Relaxed structures: P6/mmm YSi2(10-10) on P-4m2 AlGaAs2(100) [zincblende (110)]

3 cells of YSi2(10-10) on 2 of AlGaAs2(100), with [1-210] along [010]; the film is strained by −1.7% and −4.9% in the plane and +3.3% along its normal. The learned potential PET-MAD placed the film on the substrate, for up to three pairs of terminations. DFT then relaxed up to 6 Å on each side of the interface, with the rest of the substrate held and the rest of the film rigid, and the same atoms of each slab alone.

The interface (12 Al, 24 As, 12 Ga, 24 Si and 12 Y atoms), relaxed in r2SCAN+rVV10:
84
Lattice="3.9959 0 0 0 11.3438 0 0 0 51.2" pbc="T T F"
As 1.995 4.082 6.875
As 1.995 9.754 6.875
Ga 3.993 5.254 7.567
Ga 3.993 10.925 7.567
Al 1.998 2.847 9.006
Al 1.998 8.518 9.006
As 3.994 1.431 9.124
As 3.994 7.103 9.124
As 2.001 4.216 11.079
Ga 0.004 5.654 11.122
As 2.001 9.888 11.079
Ga 0.004 11.325 11.122
As 0 1.421 13.1
Al 1.998 2.836 13.1
As 0 7.093 13.1
Al 1.998 8.508 13.1
Ga 0 0 15.098
As 1.998 4.251 15.098
Ga 0 5.672 15.098
As 1.998 9.923 15.098
As 0 1.421 17.096
Al 1.998 2.836 17.096
As 0 7.093 17.096
Al 1.998 8.508 17.096
Ga 0 0 19.094
As 1.998 4.251 19.094
Ga 0 5.672 19.094
As 1.998 9.923 19.094
As 0 1.421 21.092
Al 1.998 2.836 21.092
As 0 7.093 21.092
Al 1.998 8.508 21.092
Ga 0 0 23.09
As 1.998 4.251 23.09
Ga 0 5.672 23.09
As 1.998 9.923 23.09
As 3.995 1.385 25.101
Al 1.998 2.799 25.072
As 3.995 7.101 25.086
Al 1.998 8.516 25.093
As 1.997 4.255 27.02
Ga 3.995 5.642 27.056
As 1.997 9.893 27.137
Ga 3.995 11.303 27.102
Al 1.996 2.853 29.006
Al 1.997 8.24 28.96
As 3.995 1.43 29.067
As 3.995 6.86 29.135
Si 1.995 4.495 30.966
Si 1.994 9.223 31.199
Si 1.994 0.246 31.333
Y 3.993 2.405 31.799
Y 3.993 6.314 32.077
Y 3.992 10.212 32.967
Si 1.995 4.257 33.297
Si 1.994 8.124 33.319
Si 1.994 0.868 33.602
Si 3.993 4.388 34.646
Si 3.993 8.077 34.806
Si 3.992 0.87 34.932
Y 1.994 2.597 36.139
Y 1.994 6.283 36.073
Y 1.994 10.096 36.1
Si 3.992 0.66 37.254
Si 3.992 4.441 37.254
Si 3.992 8.223 37.254
Si 1.993 0.655 38.499
Si 1.993 4.436 38.499
Si 1.993 8.217 38.499
Y 3.993 2.548 39.628
Y 3.993 6.33 39.628
Y 3.993 10.111 39.628
Si 1.993 0.658 40.842
Si 1.993 4.44 40.842
Si 1.993 8.221 40.842
Si 3.99 0.658 42.087
Si 3.99 4.439 42.087
Si 3.99 8.221 42.087
Y 1.992 2.546 43.279
Y 1.992 6.328 43.279
Y 1.992 10.109 43.279
Si 3.986 0.654 44.384
Si 3.986 4.435 44.384
Si 3.986 8.216 44.384

The strained slab of P6/mmm YSi2(10-10) alone (24 Si and 12 Y atoms), relaxed in r2SCAN+rVV10:
36
Lattice="3.9959 0 0 0 11.3438 0 0 0 26.88" pbc="T T F"
Si 1.994 0.62 6.925
Si 1.994 4.401 6.925
Si 1.994 8.182 6.925
Y 3.992 2.511 8.065
Y 3.992 6.292 8.065
Y 3.992 10.073 8.065
Si 1.994 0.62 9.208
Si 1.994 4.402 9.208
Si 1.994 8.183 9.208
Si 3.992 0.62 10.469
Si 3.992 4.401 10.469
Si 3.992 8.182 10.469
Y 1.995 2.511 11.68
Y 1.995 6.292 11.68
Y 1.995 10.073 11.68
Si 3.993 0.622 12.817
Si 3.993 4.404 12.817
Si 3.993 8.185 12.817
Si 1.993 0.617 14.061
Si 1.993 4.398 14.061
Si 1.993 8.18 14.061
Y 3.993 2.51 15.19
Y 3.993 6.292 15.19
Y 3.993 10.073 15.19
Si 1.993 0.621 16.405
Si 1.993 4.402 16.405
Si 1.993 8.183 16.405
Si 3.99 0.62 17.65
Si 3.99 4.401 17.65
Si 3.99 8.183 17.65
Y 1.992 2.509 18.842
Y 1.992 6.29 18.842
Y 1.992 10.071 18.842
Si 3.987 0.616 19.947
Si 3.987 4.397 19.947
Si 3.987 8.178 19.947

The interface (12 Al, 24 As, 12 Ga, 24 Si and 12 Y atoms), relaxed in r2SCAN+rVV10:
84
Lattice="3.9959 0 0 0 11.3438 0 0 0 51.2" pbc="T T F"
As 3.987 1.241 6.898
As 3.987 6.913 6.898
Al 1.989 2.427 7.556
Al 1.989 8.099 7.556
Ga 0 0.022 9.046
Ga 0 5.694 9.046
As 1.997 4.26 9.138
As 1.997 9.932 9.138
As 3.993 1.405 11.112
Al 1.996 2.828 11.138
As 3.993 7.076 11.112
Al 1.996 8.499 11.138
Ga 0 0 13.123
As 1.998 4.251 13.123
Ga 0 5.672 13.123
As 1.998 9.923 13.123
As 0 1.421 15.121
Al 1.998 2.836 15.121
As 0 7.093 15.121
Al 1.998 8.508 15.121
Ga 0 0 17.119
As 1.998 4.251 17.119
Ga 0 5.672 17.119
As 1.998 9.923 17.119
As 0 1.421 19.117
Al 1.998 2.836 19.117
As 0 7.093 19.117
Al 1.998 8.508 19.117
Ga 0 0 21.115
As 1.998 4.251 21.115
Ga 0 5.672 21.115
As 1.998 9.923 21.115
As 0 1.421 23.113
Al 1.998 2.836 23.113
As 0 7.093 23.113
Al 1.998 8.508 23.113
Ga 0 0.014 25.113
As 1.998 4.209 25.133
Ga 0 5.625 25.086
As 1.998 9.94 25.109
As 0 7.108 27.014
Al 1.998 2.794 27.147
Al 1.998 8.49 27.083
As 0.001 1.379 27.161
Ga 0 5.735 29.016
Ga 0.001 11.065 28.98
As 1.998 4.267 29.101
As 1.999 9.659 29.188
Si 3.995 7.365 30.942
Si 3.994 0.741 31.162
Si 3.995 3.095 31.304
Y 1.997 5.256 31.774
Y 1.997 9.141 32.118
Y 1.996 1.716 32.938
Si 3.995 7.088 33.281
Si 3.994 10.982 33.29
Si 3.994 3.719 33.569
Si 1.996 7.213 34.642
Si 1.995 10.925 34.782
Si 1.995 3.716 34.903
Y 3.991 1.595 36.07
Y 3.992 5.435 36.125
Y 3.991 9.127 36.057
Si 1.992 3.502 37.228
Si 1.992 7.283 37.228
Si 1.992 11.065 37.228
Si 3.989 3.497 38.472
Si 3.989 7.278 38.472
Si 3.989 11.059 38.472
Y 1.993 1.609 39.601
Y 1.993 5.39 39.601
Y 1.993 9.171 39.601
Si 3.989 3.5 40.816
Si 3.989 7.282 40.816
Si 3.989 11.063 40.816
Si 1.99 3.5 42.061
Si 1.99 7.281 42.061
Si 1.99 11.063 42.061
Y 3.987 1.607 43.253
Y 3.987 5.388 43.253
Y 3.987 9.169 43.253
Si 1.986 3.496 44.358
Si 1.986 7.277 44.358
Si 1.986 11.058 44.358
